Relaxed crystal structures

TmCu3S3 (R-3), relaxed in HSE06:
{"group": "R-3", "cell": {"a": 6.694, "c": 18.909}, "sites": [["Tm", "6c", 0, 0, 0.1663], ["Cu", "18f", 0.0008, 0.3341, 0.6233], ["S", "18f", 0.0049, 0.3318, 0.7515]]}

LaAg3S3 (R-3), relaxed in HSE06:
{"group": "R-3", "cell": {"a": 7.39, "c": 20.532}, "sites": [["Ag", "18f", 0.0033, 0.3162, 0.1216], ["La", "6c", 0, 0, 0.3338], ["S", "18f", 0.0022, 0.3535, 0.9209]]}

ErAl3Ge3 (R-3), relaxed in HSE06:
{"group": "R-3", "cell": {"a": 7.172, "c": 20.352}, "sites": [["Er", "6c", 0, 0, 0.1662], ["Al", "18f", 0.0026, 0.3352, 0.6217], ["Ge", "18f", 0.0016, 0.3301, 0.4185]]}

Li3BiS3 (R-3), relaxed in HSE06:
{"group": "R-3", "cell": {"a": 7.079, "c": 19.679}, "sites": [["Li", "18f", 0.0124, 0.3059, 0.1207], ["Bi", "6c", 0, 0, 0.3266], ["S", "18f", 0.0108, 0.3698, 0.9129]]}

Li3TmS3 (R-3), relaxed in HSE06:
{"group": "R-3", "cell": {"a": 6.904, "c": 19.06}, "sites": [["Li", "18f", 0.0104, 0.3031, 0.1209], ["Tm", "6c", 0, 0, 0.3336], ["S", "18f", 0.0043, 0.3679, 0.9172]]}
